Relaxed structures from a DFT study of these cases:
- an O vacancy near the interface of amorphous Al2O3 on amorphous InGaZn4O7
- an O vacancy with added H near the interface of amorphous Al2O3 on amorphous InGaZn4O7

They can include metastable forms and reference structures, such as a clean host or a free molecule. Learned potentials proposed many of the starting structures, and made any amorphous part.

A periodic cell (Al52Ga11HIn11O154Zn44, charge +3), relaxed in r2SCAN:
273
Lattice="11 0 0 0 11 0 0 0 25.5228" pbc="T T T"
O 2.206 0.318 0.037
Al 3.642 1.353 0.04
Zn 3.606 4.374 0.062
Zn 0.564 1.32 0.168
O 5.55 3.906 0.162
Zn 2.378 6.873 0.227
O 8.58 7.758 0.202
Al 10.695 4.591 0.35
Zn 10.552 7.907 0.432
Zn 5.107 8.655 0.377
Ga 6.671 0.506 0.505
In 7.565 5.832 0.646
O 7.019 9.736 0.603
O 3.22 8.801 0.777
Zn 8.637 2.329 1.393
O 6.02 7.208 1.44
O 2.996 5.59 1.452
O 3.97 1.883 1.704
O 10.427 1.556 1.816
O 7.763 3.995 2.05
O 6.896 1.362 2.124
O 10.834 4.481 2.148
O 0.814 7.623 2.122
In 7.735 8.458 2.14
In 5.729 3.183 2.233
Zn 4.467 6.524 2.361
Zn 1.326 5.741 2.525
O 8.688 6.621 2.63
Zn 2.336 8.855 2.563
Zn 10.653 10.897 2.756
Ga 3.041 0.938 2.999
O 9.509 9.367 3.024
O 1.651 10.661 3.008
Zn 0.313 2.783 3.145
O 4.889 4.86 3.28
Zn 10.43 7.65 3.509
In 8.915 4.806 3.634
O 3.768 7.892 3.613
O 6.933 9.575 3.7
Zn 6.306 0.597 3.821
O 2.132 2.384 3.808
O 4.371 10.963 3.822
O 5.456 2.47 4.363
O 1.907 5.453 4.426
Zn 5.198 8.989 4.388
In 3.409 3.848 4.535
O 10.165 3.364 4.702
Ga 8.644 10.005 4.654
O 10.289 0.168 4.816
Zn 5.752 5.729 4.783
O 0.935 8.401 4.863
Zn 2.591 7.271 5.047
Zn 1.102 10.357 4.984
O 9.898 6.354 5.093
O 7.545 4.979 5.3
O 7.647 0.433 5.386
O 6.355 7.357 5.549
Zn 4.252 0.515 5.683
In 0.33 4.838 5.719
Zn 9.388 1.565 5.909
Ga 8.13 6.863 5.917
O 4.583 4.654 6.013
O 8.883 8.68 5.952
In 6.405 3.197 6.108
O 2.396 0.171 6.208
O 4.974 9.709 6.218
O 1.696 3.503 6.64
In 10.787 8.036 6.574
O 3.237 7.648 6.842
Zn 1.361 1.581 6.878
Zn 6.593 10.708 6.861
O 5.355 1.396 7.066
O 8.169 2.497 7.141
Zn 5.271 8.014 7.107
O 0.459 6.171 7.426
Zn 2.831 9.558 7.402
O 10.63 1.404 7.651
O 8.541 6.801 7.82
O 0.841 9.316 7.766
Zn 4.527 5.025 7.88
O 6.094 3.94 8.145
Zn 2.191 6.79 8.187
O 6.732 9.608 8.447
Zn 4.112 1.219 8.539
Ga 1.81 3.717 8.47
O 5.563 6.643 8.485
Zn 9.622 2.83 8.554
Zn 7.207 5.456 8.572
Zn 6.909 2.262 8.685
Zn 0.02 10.787 8.687
Zn 10.119 5.722 8.893
O 2.443 2.054 8.95
O 2.974 5.038 9.026
O 3.858 10.253 9.006
In 8.28 8.445 9.182
O 0.25 4.005 9.378
O 8.655 4.469 9.372
O 9.414 10.116 9.762
O 5.591 1.492 9.926
O 2.377 7.583 9.887
Zn 5.664 10.436 9.887
O 8.424 2.014 10.099
Zn 5.254 7.368 10.125
O 10.29 7.131 10.259
O 1.099 10.902 10.35
In 2.82 9.51 10.721
Ga 8.402 0.324 10.811
O 7.281 7.473 10.799
In 2.098 1.608 11.042
Zn 3.006 4.882 10.979
Ga 0.971 7.233 10.998
Ga 8.3 3.672 11.078
Zn 0.223 4.343 11.333
Ga 5.35 2.542 11.412
O 6.475 4.06 11.418
Zn 10.721 9.976 11.444
O 6.936 10.389 11.409
O 3.621 3.181 11.492
O 4.549 8.327 11.519
O 3.526 0.214 11.774
Zn 8.935 7.006 11.813
O 9.467 4.937 11.868
O 1.592 5.721 12.004
O 1.207 8.747 12.006
O 0.594 2.62 12.095
Zn 6.334 8.652 12.223
O 9.53 0.372 12.288
O 9.537 8.704 12.694
O 8.35 2.677 12.921
Zn 6.892 5.03 13.034
H 3.493 7.643 12.998
O 5.569 1.655 13.111
Ga 10.094 2.017 13.159
Al 4.113 0.494 13.389
Zn 8.357 10.04 13.355
O 8.1 6.317 13.675
Zn 0.183 8.575 13.704
Zn 9.751 5.282 13.82
O 3.012 7.473 13.837
Al 1.95 5.985 14.063
O 6.746 8.62 14.096
O 3.115 1.609 14.195
Ga 7.084 2.222 14.22
Zn 1.52 2.662 14.17
Zn 4.298 3.187 14.165
O 2.716 4.383 14.196
O 0.214 6.66 14.182
O 0.178 1.157 14.316
O 4.354 9.983 14.335
O 10.527 3.677 14.415
O 6.202 3.976 14.446
O 7.27 0.02 14.618
O 1.384 9.636 14.811
Al 7.688 7.423 15.043
Al 3.01 8.924 14.953
Al 5.931 9.9 15.253
Al 0.426 10.977 15.522
O 7.908 2.018 15.885
O 1.773 5.998 15.924
O 9.227 7.769 15.888
O 9.726 10.398 15.901
O 4.322 5.669 15.999
Al 0.135 6.772 16.046
Al 8.23 0.318 16.111
Al 5.917 4.837 16.103
O 6.74 6.489 16.149
O 4.536 3.215 16.175
Al 10.779 3.777 16.155
Al 2.952 4.424 16.168
O 1.502 3.229 16.258
O 5.401 0.209 16.569
O 10.142 5.416 16.592
O 3.273 8.375 16.579
O 6.59 9.002 16.661
O 0.891 0.546 17.034
O 7.415 4.274 17.041
Al 9.805 8.998 17.019
O 0.419 8.25 17.053
Al 4.856 1.807 17.177
O 9.88 2.911 17.322
Al 3.571 6.476 17.443
Al 1.626 1.982 17.563
Al 7.979 2.646 17.627
Al 8.648 5.393 17.617
O 7.798 0.09 17.802
Al 6.457 7.5 17.767
Al 2.004 8.667 17.832
O 3.053 4.743 17.935
O 3.295 1.523 17.96
Al 6.151 10.303 18.01
O 6.186 2.414 18.23
O 5.098 6.518 18.408
O 7.839 6.666 18.53
O 2.478 7.21 18.632
O 9.525 9.478 18.689
O 2.269 10.057 18.835
O 1.123 2.941 18.95
O 5.921 8.834 19.01
O 8.796 1.969 19.181
Al 10.239 3.105 19.172
O 9.213 4.62 19.155
O 5.151 0.191 19.339
Al 8.991 0.201 19.311
Al 3.379 0.355 19.288
Al 2.527 4.193 19.505
Al 5.769 3.138 19.769
O 3.965 3.125 20.117
O 6.495 4.732 20.082
O 1.154 5.306 20.075
Al 5.22 5.959 20.088
O 0.755 8.425 20.142
Al 10.028 8.539 20.09
Al 8.193 5.666 20.191
O 10.71 0.288 20.278
Al 2.043 6.974 20.338
Al 1.218 10.155 20.434
O 9.328 7.043 20.482
O 3.595 5.604 20.638
Al 5.042 8.677 20.562
O 7.779 10.806 20.581
O 2.479 0.433 20.809
Al 6.145 0.382 20.918
O 10.572 3.056 20.993
O 3.314 8.363 20.976
O 5.931 2.107 21.186
O 5.878 7.203 21.177
Al 0.604 4.399 21.454
Al 10.774 1.448 21.707
O 9.564 9.22 21.675
O 5.303 10.008 21.66
Al 4.266 2.654 21.871
O 2.215 3.785 22.074
O 8.397 5.581 22.05
O 1.843 6.646 22.146
Al 9.044 7.326 22.214
Al 8.424 10.491 22.258
O 0.981 10.08 22.371
O 9.254 1.139 22.538
Al 3.312 5.364 22.521
Al 2.376 0.329 22.601
Al 2.978 8.103 22.745
O 3.983 1.165 22.794
O 4.732 4.115 22.82
O 6.848 0.344 22.988
O 1.095 1.623 22.973
O 10.815 4.841 22.993
O 7.647 7.977 23.012
Al 5.988 7.258 23.084
O 4.224 6.869 23.161
O 10.442 7.517 23.309
O 7.575 3.405 23.396
Al 8.981 4.597 23.351
Al 10.636 9.337 23.393
Al 5.083 10.577 23.398
Al 7.911 1.686 23.545
O 3.277 9.864 23.509
Al 0.816 6.378 23.661
Al 1.667 3.279 23.796
O 8.98 9.968 23.928
Al 6.065 4.244 23.989
O 2.322 5.127 24.121
O 5.775 8.894 24.105
O 6.542 5.913 24.211
O 1.933 7.894 24.215
Al 7.725 8.899 24.578
O 3.045 2.744 24.766
Al 2.136 9.575 25.029
O 5.07 0.416 25.1
O 0.417 3.17 25.125
O 9.088 4.749 25.136
O 0.313 9.571 25.111
O 8.025 1.495 25.272
O 0.38 6.154 25.447

A periodic cell (Al52Ga11HIn11O154Zn44, charge +1), relaxed in r2SCAN:
273
Lattice="11 0 0 0 11 0 0 0 25.5228" pbc="T T T"
O 2.185 0.319 0.023
Al 3.627 1.353 0.06
Zn 3.573 4.39 0.051
Zn 0.562 1.329 0.219
O 5.525 3.891 0.175
O 8.569 7.756 0.181
Al 10.689 4.577 0.356
Zn 2.262 6.959 0.374
Zn 10.526 7.903 0.436
Zn 5.096 8.636 0.388
Ga 6.651 0.502 0.517
O 7.01 9.731 0.593
In 7.569 5.817 0.666
O 3.213 8.836 0.798
Zn 8.628 2.306 1.425
O 6.022 7.197 1.438
O 3.001 5.596 1.45
O 3.966 1.875 1.717
O 10.43 1.556 1.85
O 6.884 1.363 2.129
O 7.77 3.984 2.072
O 10.858 4.472 2.148
O 0.877 7.602 2.095
In 7.754 8.453 2.135
In 5.714 3.194 2.28
Zn 4.475 6.514 2.387
Zn 1.36 5.7 2.586
O 8.713 6.606 2.58
Zn 2.369 8.888 2.635
Zn 10.716 10.899 2.817
O 9.544 9.364 2.99
Ga 3.063 0.949 3.058
O 1.68 10.676 3.061
Zn 0.343 2.781 3.178
O 4.893 4.877 3.337
Zn 10.491 7.672 3.526
In 8.957 4.819 3.647
O 3.809 7.901 3.63
O 6.959 9.56 3.691
Zn 6.335 0.599 3.846
O 2.171 2.426 3.818
O 4.418 10.972 3.823
O 5.483 2.494 4.403
O 1.956 5.455 4.457
Zn 5.253 8.962 4.469
Ga 8.663 10.002 4.64
O 10.216 3.373 4.722
In 3.443 3.844 4.658
O 10.302 0.161 4.825
O 0.96 8.386 4.841
Zn 5.75 5.768 4.851
O 9.964 6.32 5.061
Zn 2.63 7.282 5.082
Zn 1.081 10.342 5.173
O 7.573 5.016 5.279
O 7.672 0.423 5.379
O 6.371 7.386 5.625
Zn 4.336 0.583 5.682
In 0.388 4.828 5.768
Zn 9.449 1.561 5.938
Ga 8.155 6.858 5.936
O 8.942 8.649 5.87
O 4.652 4.663 6.098
O 2.48 0.275 6.172
In 6.472 3.245 6.173
O 5.007 9.758 6.241
In 10.811 7.985 6.592
O 1.837 3.579 6.694
O 3.301 7.688 6.84
Zn 6.633 10.774 6.914
Zn 1.514 1.649 7.003
O 5.43 1.459 7.066
O 8.23 2.484 7.144
Zn 5.391 8.132 7.285
Zn 2.934 9.607 7.338
O 0.579 6.184 7.442
O 0.868 9.495 7.49
O 10.727 1.469 7.639
O 8.703 6.846 7.771
Zn 4.673 5.103 7.975
O 6.252 4.031 8.205
Zn 2.363 6.786 8.22
O 6.752 9.56 8.415
Zn 4.252 1.195 8.587
Zn 9.714 2.869 8.559
Ga 1.983 3.814 8.551
O 5.558 6.731 8.611
Zn 0.095 10.814 8.653
Zn 7.002 2.334 8.764
Zn 7.298 5.616 8.82
O 2.568 2.097 8.941
Zn 10.228 5.734 8.922
O 3.9 10.292 8.936
O 3.123 5.112 9.157
In 8.357 8.485 9.169
O 0.395 4.027 9.418
O 8.789 4.475 9.354
O 9.532 10.13 9.686
O 5.703 1.413 9.942
O 2.345 7.709 9.859
O 8.548 2.056 10.087
Zn 5.697 10.182 10.054
O 10.394 7.173 10.242
O 1.166 10.91 10.33
Zn 5.518 7.121 10.494
O 7.509 7.069 10.454
In 2.869 9.589 10.649
Ga 8.561 0.366 10.784
In 2.167 1.675 11.012
Ga 1.038 7.233 11.014
Ga 8.407 3.718 11.104
Zn 3.524 5.156 11.207
O 4.75 8.739 11.271
O 7.175 10.336 11.308
Ga 5.43 2.503 11.379
O 6.582 3.977 11.369
Zn 0.407 4.383 11.368
Zn 10.784 9.949 11.446
O 3.733 3.235 11.553
O 3.53 0.287 11.797
O 9.621 4.956 11.835
Zn 8.956 6.935 11.759
O 1.72 5.769 12.044
O 1.274 8.713 12.121
O 9.741 0.409 12.191
O 0.723 2.648 12.15
O 9.411 8.685 12.599
Zn 6.262 5.422 12.706
O 8.465 2.699 12.883
Zn 4.955 7.647 12.902
H 2.339 8.059 13.019
Zn 7.759 9.638 13.005
O 5.654 1.644 13.118
Ga 10.171 1.974 13.102
Al 4.152 0.536 13.402
O 7.958 6.245 13.569
Zn 9.554 5.208 13.79
O 2.889 7.606 13.763
Zn 10.917 8.604 13.753
Zn 4.297 3.27 14.014
Al 1.87 5.989 14.012
Ga 7.106 2.49 14.101
O 6.34 8.339 14.11
O 3.189 1.659 14.249
Zn 1.559 2.673 14.153
O 2.714 4.425 14.202
O 0.149 6.685 14.174
O 6.156 4.133 14.289
O 4.225 9.992 14.346
O 0.175 1.252 14.407
O 10.565 3.763 14.387
O 7.213 10.642 14.592
O 1.227 9.64 14.815
Al 7.577 7.31 14.958
Al 2.86 9.003 14.993
Al 5.796 9.777 15.262
Al 0.349 0.013 15.554
O 7.786 1.914 15.739
O 9.092 7.815 15.793
O 1.738 5.989 15.899
O 9.701 10.417 15.938
Al 8.125 0.208 15.962
Al 5.877 4.803 16.03
O 4.31 5.731 15.978
Al 0.104 6.734 16.012
O 4.582 3.268 16.124
Al 10.762 3.788 16.115
Al 2.942 4.452 16.12
O 1.495 3.248 16.244
O 6.796 6.4 16.215
O 5.327 0.169 16.547
O 10.079 5.419 16.586
O 3.169 8.391 16.579
O 6.406 8.921 16.699
O 7.383 4.169 16.956
Al 9.72 8.97 16.969
O 0.907 0.532 17.053
Al 4.834 1.805 17.087
O 0.325 8.196 17.053
O 9.842 2.868 17.234
Al 3.544 6.485 17.439
Al 1.618 1.996 17.525
Al 7.949 2.54 17.518
Al 8.543 5.357 17.552
O 7.74 0.053 17.711
Al 6.431 7.471 17.797
Al 1.904 8.638 17.85
O 3.288 1.54 17.925
O 3.047 4.742 17.905
Al 6.089 10.268 17.985
O 6.157 2.352 18.188
O 5.051 6.534 18.433
O 7.797 6.614 18.557
O 2.436 7.19 18.629
O 9.461 9.435 18.662
O 2.234 10.039 18.824
O 1.091 2.946 18.91
O 8.774 1.918 19.099
Al 10.194 3.075 19.106
O 9.168 4.577 19.096
O 5.961 8.825 19.066
Al 8.94 0.156 19.244
Al 3.339 0.351 19.246
O 5.1 0.149 19.329
Al 2.504 4.187 19.471
Al 5.744 3.102 19.715
O 3.941 3.117 20.088
O 6.466 4.694 20.055
O 1.14 5.293 20.073
Al 5.203 5.931 20.095
O 0.731 8.416 20.108
Al 9.998 8.509 20.06
Al 8.19 5.626 20.162
O 10.675 0.258 20.252
Al 2.033 6.957 20.343
Al 1.187 10.148 20.414
O 9.341 6.996 20.47
O 3.574 5.588 20.635
Al 5.038 8.65 20.575
O 7.753 10.806 20.554
O 2.449 0.429 20.781
Al 6.107 0.355 20.881
O 10.54 3.031 20.941
O 3.305 8.343 20.981
O 5.903 2.081 21.146
O 5.863 7.167 21.19
Al 0.578 4.36 21.432
O 9.527 9.191 21.644
Al 10.747 1.43 21.671
O 5.295 9.989 21.667
Al 4.248 2.643 21.843
O 8.378 5.549 22.032
O 2.199 3.757 22.05
O 1.833 6.644 22.147
Al 9.034 7.299 22.198
Al 8.407 10.484 22.229
O 0.958 10.063 22.348
O 9.236 1.128 22.521
Al 3.291 5.339 22.517
Al 2.355 0.32 22.577
O 3.964 1.152 22.765
O 4.72 4.091 22.813
Al 2.973 8.077 22.759
O 1.07 1.612 22.939
O 6.838 0.329 22.991
O 10.795 4.808 22.973
O 7.637 7.942 23.013
Al 5.979 7.225 23.092
O 4.214 6.836 23.161
Al 8.961 4.579 23.349
O 10.441 7.496 23.284
O 7.557 3.379 23.403
Al 10.623 9.314 23.378
Al 5.071 10.571 23.396
O 3.256 9.854 23.501
Al 7.905 1.661 23.557
Al 0.823 6.356 23.67
Al 1.65 3.26 23.783
O 8.968 9.951 23.898
Al 6.043 4.218 24.004
O 2.286 5.091 24.097
O 5.76 8.873 24.104
O 6.538 5.883 24.215
O 1.944 7.866 24.24
Al 7.708 8.891 24.565
O 3.03 2.735 24.764
Al 2.128 9.572 25.03
O 5.054 0.419 25.092
O 0.402 3.155 25.119
O 9.08 4.733 25.134
O 0.303 9.546 25.091
O 8.025 1.475 25.284
O 0.35 6.144 25.438

A periodic cell (Al52Ga11HIn11O154Zn44, charge +1), relaxed in r2SCAN:
273
Lattice="11 0 0 0 11 0 0 0 25.5228" pbc="T T T"
O 2.19 0.319 0.014
Al 3.631 1.352 0.048
Zn 3.579 4.392 0.048
Zn 0.565 1.329 0.197
O 5.528 3.886 0.169
O 8.571 7.756 0.18
Al 10.695 4.579 0.354
Zn 2.271 6.952 0.357
Zn 10.527 7.901 0.431
Zn 5.097 8.637 0.377
Ga 6.652 0.502 0.518
O 7.013 9.732 0.588
In 7.572 5.819 0.659
O 3.216 8.834 0.793
Zn 8.622 2.312 1.417
O 2.997 5.597 1.447
O 6.015 7.198 1.432
O 3.967 1.872 1.708
O 10.426 1.56 1.829
O 6.879 1.359 2.133
O 7.767 3.987 2.062
O 10.857 4.474 2.146
O 0.871 7.606 2.1
In 7.74 8.451 2.129
In 5.716 3.197 2.271
Zn 4.466 6.523 2.384
Zn 1.357 5.706 2.583
O 8.7 6.605 2.576
Zn 2.373 8.882 2.621
Zn 10.678 10.896 2.771
Ga 3.053 0.956 3.04
O 9.53 9.357 2.979
O 1.663 10.677 3.028
Zn 0.326 2.779 3.169
O 4.879 4.878 3.319
Zn 10.477 7.667 3.517
In 8.941 4.821 3.642
O 3.799 7.902 3.64
O 6.941 9.566 3.681
O 2.153 2.418 3.811
Zn 6.295 0.613 3.858
O 4.378 10.985 3.854
O 5.488 2.509 4.384
O 1.945 5.463 4.457
Zn 5.265 8.934 4.492
In 3.427 3.842 4.64
Ga 8.641 10.008 4.624
O 10.19 3.368 4.71
O 10.281 0.164 4.796
Zn 5.734 5.767 4.831
O 0.946 8.4 4.854
Zn 1.081 10.358 5.046
O 9.954 6.326 5.051
Zn 2.621 7.292 5.098
O 7.558 5.029 5.271
O 7.655 0.428 5.375
O 6.33 7.382 5.637
Zn 4.26 0.517 5.726
In 0.37 4.82 5.752
Zn 9.409 1.561 5.923
Ga 8.119 6.86 5.928
O 8.909 8.651 5.853
O 4.631 4.67 6.073
O 2.392 0.19 6.214
In 6.436 3.244 6.168
O 5.019 9.75 6.247
In 10.769 7.969 6.573
O 1.801 3.541 6.659
O 3.269 7.691 6.87
Zn 6.618 10.795 6.919
Zn 1.467 1.626 7.006
O 5.369 1.454 7.063
O 8.184 2.479 7.143
Zn 5.354 8.157 7.33
O 0.534 6.158 7.434
Zn 2.832 9.578 7.415
O 10.671 1.432 7.621
O 0.837 9.289 7.706
O 8.674 6.853 7.757
Zn 4.665 5.171 7.931
O 6.221 4.062 8.182
Zn 2.249 6.842 8.233
O 6.729 9.597 8.437
Ga 1.954 3.806 8.513
Zn 4.211 1.149 8.598
Zn 9.664 2.854 8.55
Zn 0.023 10.771 8.611
O 5.553 6.765 8.659
Zn 6.935 2.367 8.775
Zn 7.274 5.631 8.815
O 2.533 2.088 8.909
Zn 10.206 5.721 8.926
O 3.081 5.129 9.036
O 3.852 10.253 8.978
In 8.339 8.493 9.14
O 0.365 3.986 9.395
O 8.755 4.486 9.355
O 9.459 10.155 9.686
O 5.615 1.478 9.962
O 2.461 7.516 10.023
O 8.48 2.078 10.072
Zn 5.675 10.17 10.084
O 10.386 7.172 10.222
O 1.149 10.859 10.234
O 7.531 7.099 10.464
Zn 5.584 7.119 10.591
In 2.849 9.542 10.736
Ga 8.516 0.403 10.806
In 2.031 1.6 10.928
Zn 3.441 5.795 10.919
Ga 8.385 3.729 11.108
Ga 0.972 7.262 11.094
Zn 0.413 4.386 11.34
O 4.771 8.778 11.295
Ga 5.406 2.537 11.419
O 3.631 3.293 11.427
O 6.552 4 11.393
Zn 10.72 9.966 11.396
O 7.115 10.426 11.368
O 3.45 0.325 11.81
O 9.622 4.951 11.826
Zn 8.96 6.954 11.773
O 1.695 5.764 12.028
O 1.165 8.812 12.039
O 9.777 0.477 12.127
O 0.752 2.667 12.153
H 3.316 3.629 12.29
O 9.384 8.692 12.627
Zn 6.307 5.434 12.751
O 8.449 2.681 12.862
Zn 4.819 7.671 12.972
Zn 7.701 9.594 13.005
O 5.606 1.689 13.133
Ga 10.181 2.003 13.118
Al 4.115 0.514 13.406
O 7.982 6.235 13.583
Zn 10.98 8.609 13.699
Zn 9.637 5.25 13.778
O 3.05 7.483 13.82
Al 1.987 6.037 13.966
Ga 7.134 2.489 14.115
O 2.782 4.388 14.146
O 0.188 6.679 14.143
O 6.349 8.321 14.108
Zn 1.573 2.654 14.165
O 3.202 1.643 14.303
Zn 4.385 3.182 14.272
O 6.188 4.132 14.336
O 4.237 9.975 14.329
O 0.211 1.21 14.368
O 10.532 3.709 14.377
O 7.205 10.648 14.596
O 1.264 9.596 14.815
Al 2.885 8.873 14.903
Al 7.595 7.311 14.964
Al 5.793 9.766 15.264
Al 0.388 10.979 15.53
O 7.813 1.906 15.745
O 9.109 7.799 15.804
O 1.748 5.949 15.865
O 9.726 10.406 15.93
Al 8.145 0.191 15.956
O 4.335 5.702 15.999
Al 0.131 6.727 15.978
Al 10.771 3.778 16.102
Al 2.921 4.487 16.13
Al 5.911 4.806 16.082
O 1.511 3.245 16.23
O 4.637 3.257 16.226
O 6.824 6.395 16.23
O 5.338 0.156 16.564
O 10.099 5.41 16.559
O 3.202 8.364 16.558
O 6.426 8.912 16.7
O 0.925 0.531 17.029
O 7.41 4.161 16.988
O 0.352 8.177 17.042
Al 9.752 8.959 16.962
Al 4.867 1.772 17.154
O 9.866 2.864 17.236
Al 3.578 6.507 17.439
Al 1.635 1.988 17.516
Al 7.979 2.527 17.53
Al 8.578 5.356 17.553
O 7.763 0.044 17.711
Al 6.463 7.467 17.804
Al 1.94 8.641 17.807
O 3.297 1.53 17.945
O 3.041 4.764 17.908
Al 6.114 10.253 17.985
O 6.201 2.329 18.228
O 5.081 6.528 18.438
O 7.827 6.609 18.562
O 2.462 7.208 18.629
O 9.488 9.425 18.658
O 2.231 10.028 18.818
O 1.112 2.943 18.903
O 8.81 1.908 19.102
Al 10.223 3.071 19.103
O 9.203 4.576 19.098
O 5.989 8.818 19.074
Al 8.962 0.146 19.241
Al 3.343 0.328 19.248
O 5.107 0.137 19.323
Al 2.52 4.19 19.469
Al 5.771 3.104 19.735
O 3.964 3.126 20.086
O 6.49 4.696 20.066
O 1.156 5.293 20.071
Al 5.222 5.929 20.101
O 0.741 8.404 20.138
Al 10.013 8.501 20.062
Al 8.215 5.62 20.162
O 10.69 0.248 20.256
Al 2.043 6.964 20.337
Al 1.196 10.135 20.416
O 9.36 6.989 20.477
O 3.59 5.591 20.637
Al 5.053 8.649 20.577
O 7.766 10.807 20.55
O 2.46 0.413 20.784
Al 6.118 0.353 20.871
O 10.562 3.025 20.939
O 3.32 8.346 20.983
O 5.909 2.075 21.159
O 5.874 7.167 21.197
Al 0.594 4.36 21.428
O 9.531 9.187 21.644
Al 10.758 1.425 21.67
O 5.307 9.991 21.664
Al 4.248 2.644 21.843
O 2.216 3.754 22.049
O 8.39 5.545 22.035
O 1.846 6.641 22.145
Al 9.042 7.297 22.2
Al 8.416 10.484 22.226
O 0.964 10.064 22.358
O 9.245 1.129 22.521
Al 3.303 5.342 22.515
Al 2.362 0.316 22.58
O 3.967 1.153 22.77
O 4.729 4.091 22.812
Al 2.983 8.077 22.756
O 1.079 1.612 22.941
O 6.849 0.323 22.995
O 10.809 4.804 22.971
O 7.647 7.938 23.016
Al 5.987 7.223 23.093
O 4.223 6.837 23.167
Al 8.974 4.574 23.348
O 10.448 7.494 23.288
O 7.567 3.377 23.403
Al 10.629 9.313 23.379
Al 5.08 10.572 23.391
O 3.267 9.852 23.5
Al 7.913 1.658 23.555
Al 0.831 6.356 23.663
Al 1.656 3.263 23.78
O 8.977 9.951 23.898
Al 6.052 4.215 24
O 2.294 5.094 24.095
O 5.767 8.874 24.099
O 6.543 5.88 24.216
O 1.948 7.869 24.234
Al 7.714 8.893 24.562
O 3.034 2.738 24.763
Al 2.131 9.572 25.024
O 5.059 0.417 25.089
O 0.408 3.159 25.115
O 9.088 4.733 25.131
O 0.307 9.545 25.096
O 8.026 1.474 25.284
O 0.358 6.145 25.436
